Relaxed structures: Fm-3m SrO(100) on R-3m CaCN2(01-12)

3 cells of SrO(100) on 2 of CaCN2(01-12), with [011] along [2-1-10]; the film is strained by +0.7% and −1.5% in the plane and +0.4% along its normal. The learned potential PET-MAD placed the film on the substrate, for up to three pairs of terminations. DFT then relaxed up to 6 Å on each side of the interface, with the rest of the substrate held and the rest of the film rigid, and the same atoms of each slab alone.

The interface (14 C, 14 Ca, 28 N, 21 O and 21 Sr atoms), relaxed in r2SCAN+rVV10:
98
Lattice="3.6669 0 0 0 10.7578 0 0 0 50.4" pbc="T T F"
N 1.835 1.681 7.1
N 1.835 7.06 7.1
C 1.836 0.521 7.464
Ca 0.003 3.148 7.542
C 1.836 5.9 7.464
Ca 0.003 8.527 7.542
N 1.837 4.724 7.855
N 1.837 10.103 7.855
N 0 2.965 9.942
N 0 8.344 9.942
C 0 1.831 10.402
Ca 1.835 4.524 10.361
C 0 7.21 10.402
Ca 1.835 9.903 10.361
N 0.001 0.696 10.864
N 0.001 6.075 10.864
N 1.833 4.2 12.822
N 1.833 9.578 12.822
Ca 0 0.379 13.306
C 1.833 3.069 13.306
Ca 0 5.758 13.306
C 1.833 8.448 13.306
N 1.833 1.938 13.79
N 1.833 7.317 13.79
N 0 0.071 15.741
N 0 5.449 15.741
Ca 1.833 1.629 16.225
C 0 4.319 16.225
Ca 1.833 7.008 16.225
C 0 9.697 16.225
N 0 3.188 16.709
N 0 8.567 16.709
N 1.833 1.321 18.66
N 1.833 6.699 18.66
C 1.833 0.19 19.145
Ca 0 2.879 19.145
C 1.833 5.568 19.145
Ca 0 8.258 19.145
N 1.833 4.438 19.629
N 1.833 9.817 19.629
N 0 2.613 21.616
N 0 7.934 21.58
C 0 1.455 22.03
Ca 1.833 9.525 21.985
Ca 1.833 4.155 22.116
C 0 6.801 22.058
N 0 0.302 22.443
N 0 5.673 22.539
N 1.833 9.35 24.37
C 1.833 8.157 24.653
N 1.833 3.926 24.775
Ca 0 10.752 24.879
C 1.833 2.704 24.964
N 1.833 6.995 25.003
Ca 3.667 5.545 25.05
N 1.833 1.506 25.192
O 3.667 5.937 27.484
Sr 1.833 7.852 27.507
O 0 9.707 27.495
Sr 1.833 0.732 27.747
Sr 1.833 4.121 27.684
O 0 2.451 27.912
O 1.833 7.82 30.113
O 1.833 4.267 30.231
Sr 3.667 6.025 30.154
Sr 3.667 9.606 30.183
O 1.833 0.613 30.259
Sr 0 2.448 30.296
Sr 1.833 0.645 32.791
O 3.666 2.438 32.791
Sr 1.833 4.231 32.791
O 3.666 6.024 32.791
Sr 1.833 7.817 32.791
O 3.666 9.61 32.791
O 1.833 0.645 35.376
Sr 3.666 2.438 35.376
O 1.833 4.231 35.376
Sr 3.666 6.024 35.376
O 1.833 7.817 35.376
Sr 3.666 9.61 35.376
Sr 1.833 0.645 37.962
O 3.666 2.438 37.962
Sr 1.833 4.231 37.962
O 3.666 6.024 37.962
Sr 1.833 7.817 37.962
O 3.666 9.61 37.962
O 1.832 0.646 40.545
Sr 0 2.439 40.547
O 1.832 4.232 40.545
Sr 0 6.025 40.547
O 1.832 7.818 40.545
Sr 0 9.611 40.547
O 3.666 2.434 43.031
O 3.666 6.019 43.031
O 3.666 9.605 43.031
Sr 1.833 0.645 43.103
Sr 1.833 4.231 43.103
Sr 1.833 7.816 43.103

The strained slab of Fm-3m SrO(100) alone (21 O and 21 Sr atoms), relaxed in r2SCAN+rVV10:
42
Lattice="3.6669 0 0 0 10.7578 0 0 0 28.8" pbc="T T F"
Sr 1.837 0.565 6.69
O 0.004 2.356 6.749
Sr 1.837 4.151 6.69
O 0.004 5.942 6.749
Sr 1.837 7.737 6.69
O 0.004 9.528 6.749
O 1.837 0.565 9.215
Sr 0.004 2.358 9.24
O 1.837 4.151 9.215
Sr 0.004 5.944 9.24
O 1.837 7.737 9.215
Sr 0.004 9.53 9.24
Sr 1.838 0.565 11.815
O 0.004 2.358 11.815
Sr 1.838 4.151 11.815
O 0.004 5.944 11.815
Sr 1.838 7.737 11.815
O 0.004 9.53 11.815
O 1.838 0.565 14.4
Sr 0.004 2.358 14.4
O 1.838 4.151 14.4
Sr 0.004 5.944 14.4
O 1.838 7.737 14.4
Sr 0.004 9.53 14.4
Sr 1.838 0.565 16.986
O 0.004 2.358 16.986
Sr 1.838 4.151 16.986
O 0.004 5.944 16.986
Sr 1.838 7.737 16.986
O 0.004 9.53 16.986
O 1.836 0.567 19.569
Sr 0.004 2.36 19.571
O 1.836 4.153 19.569
Sr 0.004 5.946 19.571
O 1.836 7.739 19.569
Sr 0.004 9.532 19.571
Sr 1.837 0.565 22.127
O 0.003 2.354 22.054
Sr 1.837 4.151 22.127
O 0.003 5.94 22.054
Sr 1.837 7.737 22.127
O 0.003 9.526 22.054
